Relaxed structures from a DFT study of these cases:
- a C dangling bond (backed by three Si) with added NH2 near the interface of SiO2 on the polar faces of 4H-SiC
- a C dangling bond (backed by three Si) near the interface of SiO2 on the polar faces of 4H-SiC

They can include metastable forms and reference structures, such as a clean host or a free molecule. Learned potentials proposed many of the starting structures, and made any amorphous part.

A periodic cell (C91H9NO63Si120, charge +1, net moment 1 μB), relaxed in r2SCAN:
284
Lattice="11.0972 0 0 -0.4268 11.089 0 -0.8096 0.6209 25.9901" pbc="T T T"
C 4.053 4.624 0.5
C 4.926 1.618 0.631
C 3.162 7.6 0.622
C 10.845 0.105 0.739
C 7.953 1.029 0.732
C 1.832 2.403 0.679
C 0.953 5.304 0.727
C 6.153 6.848 0.688
C 8.269 9.016 0.687
C 2.323 10.535 0.732
C 10.004 3.042 0.778
C 7.024 3.877 0.772
C 9.169 6.061 0.809
C 0.176 8.281 0.79
C 5.298 9.799 0.763
Si 2.745 5.844 1.179
Si 3.685 2.908 1.25
Si 5.738 5.124 1.296
Si 4.872 8.069 1.323
Si 1.89 8.793 1.337
Si 7.027 10.306 1.262
Si 1.456 0.613 1.355
Si 6.598 2.165 1.354
Si 0.557 3.608 1.425
Si 8.725 4.313 1.389
Si -0.243 6.588 1.436
Si 7.843 7.315 1.352
Si 9.974 9.488 1.366
Si 4.035 11.021 1.355
Si 9.626 1.354 1.491
C 3.604 2.887 3.149
C 2.741 5.834 3.122
C 1.468 0.673 3.227
C 6.586 2.143 3.231
C 5.721 5.104 3.19
C 7.867 7.314 3.229
C 4.872 8.063 3.205
C 1.899 8.797 3.22
C 9.994 9.517 3.245
C 7.027 10.304 3.18
C 4.03 11.025 3.228
C 9.597 1.38 3.321
C 0.612 3.606 3.27
C 8.728 4.35 3.257
C -0.232 6.567 3.283
Si 5.312 3.383 3.844
Si 2.334 4.126 3.83
Si 4.443 6.336 3.825
Si 6.584 8.564 3.836
Si 6.167 0.418 3.86
Si 3.182 1.163 3.853
Si 0.201 1.886 3.919
Si 8.293 2.626 3.892
Si 10.43 4.846 3.901
Si 7.432 5.59 3.858
Si 1.487 7.067 3.853
Si 9.572 7.801 3.889
Si 3.602 9.296 3.862
Si 0.612 10.018 3.869
Si 8.719 10.743 3.895
C 6.165 0.411 5.747
C 3.179 1.167 5.749
C 5.306 3.375 5.737
C 2.339 4.12 5.73
C 7.437 5.591 5.743
C 4.448 6.338 5.723
C 1.488 7.069 5.742
C 6.585 8.56 5.731
C 0.197 1.891 5.786
C 8.292 2.626 5.766
C 10.437 4.845 5.77
C 9.58 7.804 5.766
C 3.603 9.298 5.752
C 0.618 10.028 5.761
C 8.719 10.75 5.772
Si 1.478 0.664 6.405
Si 9.574 1.389 6.389
Si 6.581 2.131 6.38
Si 3.608 2.886 6.39
Si 0.635 3.623 6.386
Si 8.721 4.356 6.379
Si 5.724 5.108 6.364
Si 2.758 5.841 6.386
Si -0.222 6.576 6.378
Si 7.86 7.324 6.367
Si 4.88 8.063 6.374
Si 1.903 8.795 6.389
Si 10.006 9.529 6.4
Si 7.011 10.272 6.398
Si 4.033 11.02 6.392
C 8.728 4.355 8.25
C 5.723 5.109 8.243
C -0.216 6.58 8.248
C 7.859 7.331 8.238
C 1.477 0.668 8.289
C 9.575 1.389 8.257
C 6.578 2.125 8.258
C 3.61 2.883 8.283
C 0.641 3.626 8.258
C 2.756 5.84 8.279
C 4.883 8.062 8.264
C 1.903 8.796 8.276
C 10.009 9.534 8.28
C 7.012 10.278 8.285
C 4.032 11.019 8.284
Si 6.99 3.856 8.845
Si 9.159 6.113 8.835
Si 7.872 0.916 8.921
Si 4.88 1.65 8.944
Si 1.907 2.399 8.93
Si 10.036 3.105 8.858
Si 4.031 4.607 8.924
Si 1.05 5.345 8.918
Si 6.161 6.83 8.895
Si 3.186 7.565 8.922
Si 0.195 8.3 8.908
Si 8.295 9.045 8.91
Si 5.306 9.782 8.927
Si 2.329 10.521 8.921
Si -0.666 11.265 8.914
C 10.05 3.095 10.716
C 6.983 3.848 10.693
C 9.16 6.119 10.681
C 7.877 0.922 10.829
C 1.906 2.409 10.834
C 4.036 4.609 10.827
C 1.05 5.343 10.825
C 6.165 6.829 10.79
C 3.191 7.568 10.825
C 0.192 8.296 10.796
C 8.295 9.045 10.802
C 5.308 9.783 10.828
C 2.326 10.524 10.806
C -0.669 11.274 10.803
C 4.879 1.65 10.87
Si 8.731 4.354 11.115
Si 1.471 0.675 11.419
Si 5.77 5.092 11.401
Si -0.259 6.561 11.41
Si 7.88 7.299 11.401
Si 1.895 8.799 11.43
Si 10.013 9.543 11.408
Si 9.586 1.426 11.463
Si 6.605 2.163 11.461
Si 3.6 2.901 11.508
Si 0.603 3.622 11.467
Si 2.763 5.844 11.465
Si 4.9 8.06 11.473
Si 7.019 10.279 11.45
Si 4.021 10.998 11.487
C 8.738 4.339 12.838
C 1.477 0.677 13.275
C 5.815 5.081 13.28
C -0.286 6.535 13.311
C 7.9 7.272 13.297
C 1.878 8.797 13.304
C 10.016 9.559 13.277
C 7.021 10.28 13.337
C 9.585 1.454 13.439
C 6.619 2.176 13.392
C 0.565 3.627 13.42
C 2.783 5.86 13.369
C 4.919 8.055 13.415
C 4.02 10.981 13.407
C 3.583 2.921 13.469
Si 7.636 5.439 13.813
Si 8.355 2.88 13.896
Si 10.195 4.794 13.867
Si 4.554 6.299 13.936
Si 1.421 7.073 13.911
Si 9.596 7.817 13.864
Si 0.618 10.046 13.9
Si 8.729 10.78 13.942
Si 6.169 0.428 13.975
Si 3.165 1.147 13.972
Si 0.227 1.875 14.004
Si 5.348 3.413 13.974
Si 6.662 8.528 13.979
Si 3.557 9.217 14.043
Si 2.248 4.196 14.053
C 8.718 4.408 15.163
H 1.261 7.147 15.358
O 9.538 7.952 15.495
O 0.675 10.215 15.548
O 6.058 0.432 15.591
O 2.963 1.029 15.605
O 5.512 3.624 15.607
O 4.794 6.165 15.566
O 6.989 8.571 15.612
O 8.735 10.528 15.575
O 0.434 1.663 15.666
O 2.002 4.481 15.672
O 3.334 8.945 15.662
Si 8.488 9.017 16.146
Si 1.537 0.549 16.234
H 8.698 4.451 16.249
Si 5.192 4.915 16.533
H 10.412 1.753 17.092
Si 2.408 5.136 17.106
O 2.451 6.752 17.108
Si 3.09 8.248 17.122
Si 6.229 0.751 17.151
O 7.455 1.793 17.311
O 3.888 4.571 17.427
O 6.287 5.285 17.66
O 8.761 8.976 17.714
O 4.894 1.46 17.756
O 4.552 8.184 17.798
O 1.233 11.512 17.836
O 6.09 10.414 17.88
O 10.026 1.537 17.953
O 2.105 9.111 18.077
O 1.506 4.582 18.334
Si 8.615 2.163 18.374
O 8.739 3.784 18.517
Si 5.589 9.072 18.646
O 8.967 6.495 18.7
Si 8.4 7.998 18.944
Si 1.494 10.332 18.944
O 6.789 8.07 19.058
Si 4.575 2.222 19.154
O 3.011 2.605 19.297
Si 5.899 5.047 19.257
O 5.506 3.491 19.425
Si 8.717 5.089 19.478
Si 1.898 3.706 19.65
H 4.85 5.942 19.735
O 0.082 10.016 19.658
O 8.169 1.463 19.769
O 4.868 9.559 19.998
O 7.247 5.24 20.139
O 0.549 2.999 20.208
O 2.517 10.681 20.176
O 4.989 1.171 20.305
O 9.058 8.595 20.285
O 9.822 4.883 20.641
Si 4.069 10.773 20.674
Si -0.995 9.702 20.814
O 2.444 4.667 20.877
Si 8.687 1.177 21.262
Si -0.507 3.611 21.282
O 9.277 11.003 21.311
O 9.533 2.489 21.727
O 1.033 6.709 21.743
O -0.233 9.043 22.092
O 7.378 0.929 22.204
Si 1.654 5.269 22.155
O 4.52 10.686 22.237
O 0.421 4.225 22.503
Si 0.166 7.638 22.747
Si 5.649 11.53 23.049
O 9.924 6.8 23.18
O 2.515 5.532 23.512
O 5.291 1.616 23.817
O 8.816 4.459 24.099
O 1.097 7.863 24.064
O 4.004 3.667 24.206
O 2.708 1.456 24.316
O 9.719 2.011 24.295
O 5.096 5.939 24.315
O 3.909 8.096 24.26
O 6.651 8.242 24.259
O 2.367 10.027 24.3
O 8.719 10.343 24.325
O 6.171 10.662 24.301
O 0.009 11.277 24.318
Si 9.531 5.901 24.45
H 1.385 2.599 24.618
Si 3.671 5.167 24.593
Si 4.115 2.175 24.73
Si 5.318 7.478 24.808
Si 2.418 8.482 24.758
Si 7.309 9.656 24.821
H 0.651 4.14 24.934
Si 1.515 11.234 24.88
Si 9.62 11.61 24.863
Si 8.775 3.115 25.037
O 7.428 2.142 25.332
N 0.981 3.242 25.295
O -0.146 5.704 25.278
O 8.497 6.771 25.347
H 6.248 4.488 25.668
H -0.655 8.847 25.685
H 4.459 10.427 25.66

A periodic cell (C91H9NO63Si120), relaxed in r2SCAN:
284
Lattice="11.0972 0 0 -0.4268 11.089 0 -0.8096 0.6209 25.9901" pbc="T T T"
C 4.053 4.628 0.513
C 4.919 1.634 0.63
C 3.154 7.606 0.63
C 10.839 0.11 0.743
C 7.945 1.038 0.744
C 1.882 2.415 0.731
C 0.946 5.302 0.741
C 6.148 6.857 0.7
C 8.265 9.022 0.696
C 2.312 10.554 0.729
C 10.001 3.047 0.778
C 7.021 3.886 0.781
C 9.163 6.067 0.817
C 0.172 8.285 0.796
C 5.29 9.808 0.769
Si 3.626 2.898 1.249
Si 2.742 5.84 1.178
Si 1.453 0.672 1.34
Si 6.58 2.173 1.349
Si 5.726 5.126 1.297
Si 4.864 8.078 1.325
Si 1.886 8.814 1.332
Si 7.02 10.316 1.263
Si 4.024 11.042 1.344
Si 0.582 3.573 1.408
Si 8.724 4.315 1.39
Si -0.243 6.588 1.442
Si 7.838 7.321 1.358
Si 9.973 9.499 1.366
Si 9.623 1.361 1.49
C 2.74 5.84 3.13
C 1.467 0.681 3.233
C 6.585 2.152 3.237
C 3.623 2.901 3.178
C 5.722 5.113 3.199
C 7.865 7.323 3.238
C 4.868 8.072 3.212
C 1.896 8.808 3.222
C 9.992 9.526 3.25
C 7.024 10.311 3.186
C 4.027 11.036 3.229
C 9.597 1.389 3.326
C 0.611 3.615 3.275
C 8.728 4.357 3.263
C -0.236 6.577 3.292
Si 2.338 4.125 3.828
Si 4.441 6.342 3.824
Si 1.487 7.075 3.849
Si 6.581 8.573 3.836
Si 6.162 0.43 3.856
Si 3.182 1.182 3.85
Si 0.205 1.896 3.916
Si 8.291 2.632 3.889
Si 5.307 3.39 3.852
Si 10.434 4.849 3.898
Si 7.43 5.596 3.857
Si 9.572 7.811 3.889
Si 3.598 9.309 3.858
Si 0.613 10.035 3.865
Si 8.717 10.753 3.893
C 2.338 4.128 5.739
C 7.437 5.599 5.749
C 4.448 6.346 5.73
C 1.486 7.077 5.746
C 6.582 8.568 5.737
C 6.163 0.42 5.752
C 3.178 1.175 5.757
C 0.196 1.899 5.792
C 8.292 2.634 5.771
C 5.31 3.385 5.751
C 10.436 4.854 5.775
C 9.578 7.813 5.771
C 3.601 9.307 5.755
C 0.616 10.036 5.765
C 8.717 10.758 5.776
Si 1.477 0.672 6.403
Si 9.574 1.398 6.387
Si 6.581 2.14 6.381
Si 3.609 2.895 6.389
Si 0.634 3.631 6.384
Si 8.721 4.364 6.377
Si 5.725 5.115 6.366
Si 2.756 5.848 6.385
Si -0.223 6.583 6.375
Si 7.858 7.332 6.366
Si 4.878 8.07 6.372
Si 1.901 8.803 6.387
Si 10.005 9.537 6.398
Si 7.009 10.281 6.396
Si 4.031 11.029 6.39
C 7.858 7.338 8.243
C 1.475 0.676 8.294
C 9.573 1.397 8.261
C 6.578 2.132 8.265
C 3.609 2.89 8.289
C 0.639 3.633 8.263
C 8.726 4.363 8.255
C 5.723 5.118 8.25
C 2.754 5.848 8.284
C -0.217 6.588 8.252
C 4.882 8.07 8.269
C 1.902 8.803 8.28
C 10.008 9.542 8.284
C 7.011 10.286 8.289
C 4.03 11.026 8.289
Si 6.988 3.864 8.846
Si 9.158 6.12 8.835
Si 7.871 0.923 8.922
Si 4.879 1.657 8.944
Si 1.906 2.406 8.93
Si 10.035 3.112 8.858
Si 4.029 4.614 8.924
Si 1.048 5.352 8.917
Si 6.16 6.838 8.896
Si 3.184 7.573 8.921
Si 0.194 8.308 8.907
Si 8.293 9.052 8.909
Si 5.305 9.79 8.926
Si 2.328 10.529 8.92
Si -0.667 11.272 8.914
C 10.047 3.102 10.72
C 6.981 3.855 10.698
C 9.158 6.126 10.685
C 7.875 0.929 10.834
C 1.904 2.416 10.838
C 4.034 4.616 10.832
C 1.048 5.35 10.828
C 6.163 6.837 10.794
C 3.189 7.575 10.829
C 0.19 8.303 10.799
C 8.293 9.052 10.805
C 5.307 9.791 10.832
C 2.324 10.53 10.81
C -0.671 11.281 10.807
C 4.877 1.657 10.875
Si 8.729 4.361 11.116
Si 1.469 0.681 11.42
Si 5.768 5.099 11.401
Si -0.261 6.568 11.41
Si 7.879 7.306 11.401
Si 1.894 8.806 11.431
Si 10.011 9.55 11.409
Si 9.584 1.432 11.463
Si 6.603 2.17 11.462
Si 3.598 2.907 11.509
Si 0.601 3.628 11.467
Si 2.761 5.851 11.465
Si 4.898 8.067 11.474
Si 7.018 10.286 11.451
Si 4.019 11.004 11.488
C 8.736 4.346 12.84
C 1.475 0.684 13.278
C 5.813 5.087 13.283
C -0.288 6.541 13.313
C 7.898 7.278 13.3
C 1.876 8.803 13.307
C 10.014 9.566 13.28
C 7.019 10.286 13.34
C 9.583 1.46 13.444
C 6.617 2.183 13.396
C 0.563 3.633 13.422
C 2.781 5.866 13.372
C 4.917 8.062 13.418
C 4.018 10.987 13.411
C 3.581 2.927 13.474
Si 7.634 5.445 13.815
Si 8.353 2.886 13.898
Si 10.193 4.8 13.868
Si 4.552 6.306 13.937
Si 1.419 7.08 13.912
Si 9.593 7.823 13.866
Si 0.616 10.052 13.902
Si 8.727 10.785 13.945
Si 6.167 0.433 13.977
Si 3.162 1.153 13.975
Si 0.225 1.881 14.007
Si 5.346 3.419 13.976
Si 6.66 8.534 13.98
Si 3.555 9.223 14.046
Si 2.246 4.202 14.054
C 8.716 4.414 15.166
H 1.259 7.154 15.359
O 9.535 7.957 15.498
O 6.055 0.434 15.594
O 2.96 1.033 15.608
O 5.51 3.631 15.61
O 4.791 6.172 15.568
O 6.986 8.574 15.614
O 0.67 10.22 15.55
O 8.732 10.531 15.579
O 0.433 1.669 15.669
O 1.997 4.488 15.672
O 3.332 8.95 15.665
Si 8.484 9.02 16.149
Si 1.534 0.553 16.239
H 8.696 4.456 16.252
Si 5.188 4.922 16.535
H 10.405 1.766 17.087
Si 2.402 5.141 17.108
O 2.447 6.758 17.109
Si 3.087 8.253 17.126
Si 6.223 0.753 17.154
O 7.449 1.793 17.313
O 3.882 4.577 17.425
O 6.28 5.293 17.663
O 8.754 8.975 17.717
O 4.886 1.462 17.753
O 4.548 8.187 17.803
O 1.227 11.512 17.84
O 10.019 1.54 17.945
O 6.083 10.415 17.881
O 2.101 9.115 18.079
O 1.499 4.586 18.33
Si 8.609 2.16 18.379
O 8.726 3.782 18.518
O 8.953 6.493 18.698
Si 5.582 9.077 18.655
Si 8.395 7.998 18.95
Si 1.489 10.334 18.953
O 6.783 8.076 19.064
Si 4.564 2.223 19.152
O 3.001 2.608 19.283
Si 5.89 5.048 19.26
O 5.498 3.492 19.416
Si 8.709 5.087 19.481
Si 1.888 3.708 19.651
H 4.84 5.942 19.736
O 0.078 10.012 19.661
O 8.168 1.449 19.766
O 4.858 9.564 20.002
O 7.237 5.24 20.14
O 0.535 2.999 20.192
O 2.513 10.684 20.181
O 4.98 1.173 20.3
O 9.057 8.592 20.286
O 9.815 4.881 20.635
Si 4.064 10.779 20.69
Si -0.994 9.695 20.827
O 2.437 4.663 20.871
Si 8.682 1.17 21.267
Si -0.511 3.61 21.282
O 9.276 10.998 21.311
O 9.525 2.487 21.712
O 1.018 6.692 21.742
O -0.231 9.027 22.095
O 7.371 0.92 22.197
Si 1.655 5.258 22.166
O 4.52 10.693 22.244
O 0.417 4.217 22.492
Si 0.162 7.619 22.757
Si 5.646 11.541 23.069
O 9.91 6.797 23.183
O 2.537 5.533 23.493
O 5.307 1.626 23.831
O 8.814 4.461 24.102
O 1.101 7.834 24.064
O 4.097 3.686 24.183
O 2.759 1.417 24.266
O 9.687 2.003 24.281
O 5.071 5.959 24.33
O 3.908 8.133 24.272
O 6.642 8.246 24.265
O 2.311 10.013 24.295
O 8.723 10.334 24.331
O 6.178 10.663 24.306
O 0.002 11.311 24.314
Si 9.518 5.906 24.466
H 0.886 2.593 24.637
Si 3.655 5.145 24.61
Si 4.1 2.195 24.724
Si 5.304 7.487 24.821
Si 2.406 8.483 24.767
Si 7.309 9.654 24.831
Si 1.516 11.265 24.871
Si 9.612 11.616 24.87
Si 8.771 3.117 25.043
H 0.697 4.168 24.998
O 7.422 2.146 25.343
N 1.186 3.322 25.263
O -0.168 5.762 25.295
O 8.464 6.768 25.35
H 6.239 4.497 25.676
H -0.661 8.851 25.691
H 4.45 10.434 25.665

A periodic cell (C91H9NO63Si120), relaxed in r2SCAN:
284
Lattice="11.0972 0 0 -0.4268 11.089 0 -0.8096 0.6209 25.9901" pbc="T T T"
C 4.05 4.635 0.502
C 4.93 1.632 0.64
C 3.155 7.612 0.632
C 10.84 0.111 0.732
C 7.947 1.045 0.748
C 1.872 2.409 0.721
C 0.951 5.306 0.748
C 6.148 6.856 0.699
C 8.263 9.022 0.698
C 2.308 10.556 0.742
C 10.007 3.041 0.776
C 7.02 3.886 0.786
C 9.165 6.061 0.814
C 0.172 8.284 0.799
C 5.292 9.81 0.77
Si 3.623 2.901 1.235
Si 2.74 5.847 1.183
Si 5.727 5.126 1.297
Si 4.866 8.079 1.327
Si 1.884 8.814 1.339
Si 7.023 10.321 1.263
Si 1.444 0.669 1.355
Si 6.587 2.174 1.361
Si 0.582 3.575 1.414
Si 8.728 4.308 1.388
Si -0.243 6.587 1.444
Si 7.841 7.319 1.356
Si 9.972 9.501 1.363
Si 4.024 11.04 1.351
Si 9.626 1.361 1.488
C 2.741 5.842 3.132
C 1.462 0.675 3.244
C 6.583 2.153 3.245
C 3.613 2.899 3.167
C 5.718 5.112 3.198
C 7.864 7.321 3.237
C 4.868 8.072 3.213
C 1.895 8.806 3.227
C 9.991 9.526 3.25
C 7.023 10.313 3.187
C 4.026 11.036 3.233
C 9.596 1.388 3.326
C 0.608 3.616 3.279
C 8.727 4.355 3.264
C -0.239 6.576 3.295
Si 5.301 3.389 3.85
Si 2.334 4.126 3.828
Si 4.44 6.343 3.826
Si 6.581 8.574 3.836
Si 6.161 0.429 3.86
Si 3.177 1.179 3.851
Si 0.202 1.896 3.92
Si 8.291 2.632 3.891
Si 10.431 4.849 3.901
Si 7.429 5.595 3.856
Si 1.485 7.074 3.852
Si 9.57 7.811 3.89
Si 3.597 9.308 3.861
Si 0.61 10.032 3.871
Si 8.717 10.753 3.894
C 5.306 3.385 5.75
C 2.337 4.129 5.739
C 7.435 5.599 5.749
C 4.447 6.347 5.731
C 1.485 7.077 5.748
C 6.582 8.569 5.737
C 6.162 0.42 5.754
C 3.177 1.176 5.757
C 0.194 1.9 5.795
C 8.291 2.635 5.773
C 10.434 4.854 5.777
C 9.576 7.814 5.772
C 3.6 9.307 5.758
C 0.614 10.035 5.77
C 8.716 10.759 5.777
Si 1.476 0.672 6.405
Si 9.573 1.399 6.389
Si 6.579 2.141 6.381
Si 3.606 2.896 6.39
Si 0.633 3.632 6.386
Si 8.72 4.365 6.379
Si 5.723 5.116 6.366
Si 2.755 5.849 6.386
Si -0.224 6.584 6.377
Si 7.857 7.332 6.366
Si 4.877 8.072 6.374
Si 1.9 8.803 6.389
Si 10.003 9.538 6.4
Si 7.008 10.282 6.397
Si 4.029 11.03 6.391
C 7.857 7.34 8.243
C 1.474 0.677 8.296
C 9.572 1.398 8.263
C 6.577 2.134 8.265
C 3.608 2.892 8.29
C 0.639 3.635 8.264
C 8.725 4.365 8.256
C 5.721 5.119 8.25
C 2.754 5.849 8.285
C -0.218 6.59 8.253
C 4.881 8.072 8.27
C 1.901 8.805 8.282
C 10.007 9.543 8.286
C 7.01 10.287 8.29
C 4.029 11.028 8.29
Si 6.987 3.865 8.846
Si 9.157 6.122 8.836
Si 7.87 0.925 8.922
Si 4.878 1.659 8.945
Si 1.905 2.408 8.931
Si 10.034 3.114 8.859
Si 4.028 4.616 8.924
Si 1.047 5.354 8.918
Si 6.159 6.839 8.896
Si 3.183 7.574 8.922
Si 0.193 8.309 8.909
Si 8.292 9.054 8.91
Si 5.304 9.792 8.927
Si 2.327 10.53 8.922
Si -0.668 11.274 8.915
C 10.047 3.105 10.721
C 6.981 3.858 10.698
C 9.158 6.129 10.686
C 7.875 0.932 10.834
C 1.904 2.418 10.839
C 4.034 4.619 10.833
C 1.047 5.353 10.829
C 6.162 6.839 10.795
C 3.189 7.578 10.83
C 0.19 8.305 10.8
C 8.293 9.055 10.806
C 5.306 9.793 10.833
C 2.324 10.533 10.811
C -0.671 11.284 10.808
C 4.877 1.659 10.875
Si 8.728 4.364 11.116
Si 1.469 0.684 11.421
Si 5.767 5.102 11.402
Si -0.261 6.571 11.411
Si 7.878 7.309 11.402
Si 1.893 8.809 11.432
Si 10.01 9.552 11.41
Si 9.584 1.435 11.464
Si 6.602 2.173 11.462
Si 3.598 2.91 11.51
Si 0.6 3.631 11.468
Si 2.761 5.854 11.466
Si 4.898 8.07 11.474
Si 7.017 10.289 11.451
Si 4.019 11.007 11.489
C 8.736 4.349 12.841
C 1.475 0.687 13.279
C 5.813 5.091 13.283
C -0.288 6.545 13.314
C 7.898 7.282 13.3
C 1.876 8.807 13.308
C 10.014 9.569 13.28
C 7.019 10.29 13.341
C 9.583 1.464 13.444
C 6.617 2.187 13.396
C 0.563 3.637 13.424
C 2.781 5.87 13.373
C 4.917 8.066 13.418
C 4.018 10.991 13.411
C 3.581 2.93 13.474
Si 7.633 5.449 13.815
Si 8.353 2.89 13.899
Si 10.193 4.804 13.869
Si 4.553 6.31 13.937
Si 1.418 7.083 13.913
Si 9.593 7.827 13.866
Si 0.616 10.056 13.903
Si 8.727 10.79 13.944
Si 6.167 0.438 13.977
Si 3.162 1.157 13.976
Si 0.225 1.885 14.007
Si 5.346 3.423 13.977
Si 6.659 8.538 13.98
Si 3.555 9.228 14.046
Si 2.247 4.206 14.055
C 8.716 4.418 15.166
H 1.258 7.157 15.36
O 9.535 7.963 15.498
O 6.055 0.441 15.594
O 2.961 1.037 15.609
O 5.51 3.636 15.61
O 4.795 6.177 15.568
O 6.986 8.581 15.614
O 0.671 10.225 15.552
O 8.732 10.538 15.577
O 0.435 1.674 15.669
O 2.001 4.492 15.673
O 3.33 8.959 15.665
Si 8.484 9.028 16.148
Si 1.535 0.558 16.24
H 8.696 4.46 16.252
Si 5.192 4.928 16.535
H 10.411 1.778 17.086
Si 2.407 5.15 17.107
O 2.451 6.766 17.106
Si 3.087 8.262 17.126
Si 6.228 0.763 17.154
O 7.454 1.804 17.308
O 3.887 4.586 17.427
O 6.286 5.297 17.661
O 8.756 8.989 17.715
O 1.658 0.431 17.841
O 4.893 1.471 17.757
O 4.549 8.198 17.8
O 10.024 1.551 17.944
O 6.088 10.424 17.88
O 2.101 9.122 18.081
O 1.504 4.598 18.33
Si 8.613 2.17 18.376
O 8.732 3.792 18.517
O 8.958 6.508 18.692
Si 5.585 9.086 18.651
Si 8.396 8.011 18.947
Si 1.49 10.342 18.955
O 6.784 8.082 19.058
Si 4.572 2.232 19.156
O 3.01 2.623 19.287
Si 5.9 5.056 19.26
O 5.51 3.499 19.42
Si 8.718 5.101 19.476
Si 1.898 3.724 19.651
H 4.849 5.949 19.736
O 0.077 10.025 19.662
O 8.168 1.455 19.76
O 4.861 9.572 19.999
O 7.248 5.252 20.139
O 0.547 3.013 20.193
O 2.515 10.689 20.183
O 4.98 1.182 20.305
O 9.05 8.611 20.284
O 9.833 4.907 20.624
Si 4.068 10.785 20.689
Si -0.999 9.712 20.826
O 2.448 4.686 20.868
Si 8.683 1.19 21.264
Si -0.503 3.631 21.275
O 9.278 11.018 21.313
O 9.521 2.516 21.688
O 1.031 6.72 21.743
O -0.24 9.041 22.092
O 7.365 0.938 22.184
Si 1.659 5.282 22.158
O 4.528 10.693 22.244
O 0.427 4.239 22.483
Si 0.163 7.639 22.759
Si 5.655 11.545 23.064
O 9.924 6.8 23.189
O 2.53 5.545 23.5
O 5.291 1.625 23.82
O 8.861 4.444 24.095
O 1.107 7.879 24.056
O 9.562 1.909 24.205
O 4.026 3.68 24.205
O 2.725 1.462 24.313
O 5.087 5.954 24.319
O 3.908 8.121 24.271
O 6.64 8.248 24.264
O 2.357 10.047 24.318
O 8.746 10.279 24.338
O 6.2 10.678 24.302
O 0.004 11.278 24.308
Si 9.54 5.896 24.469
Si 3.665 5.17 24.606
Si 4.115 2.189 24.744
H 1.381 2.671 24.65
Si 5.31 7.486 24.821
Si 2.415 8.504 24.77
Si 7.316 9.649 24.831
Si 1.504 11.266 24.888
Si 9.611 11.596 24.851
Si 8.8 3.093 25.029
H 0.776 4.157 24.973
N 0.778 3.191 25.269
O -0.144 5.801 25.299
O 8.46 6.739 25.346
O 7.395 2.186 25.357
H 6.244 4.487 25.682
H -0.659 8.85 25.695
H 4.452 10.436 25.667
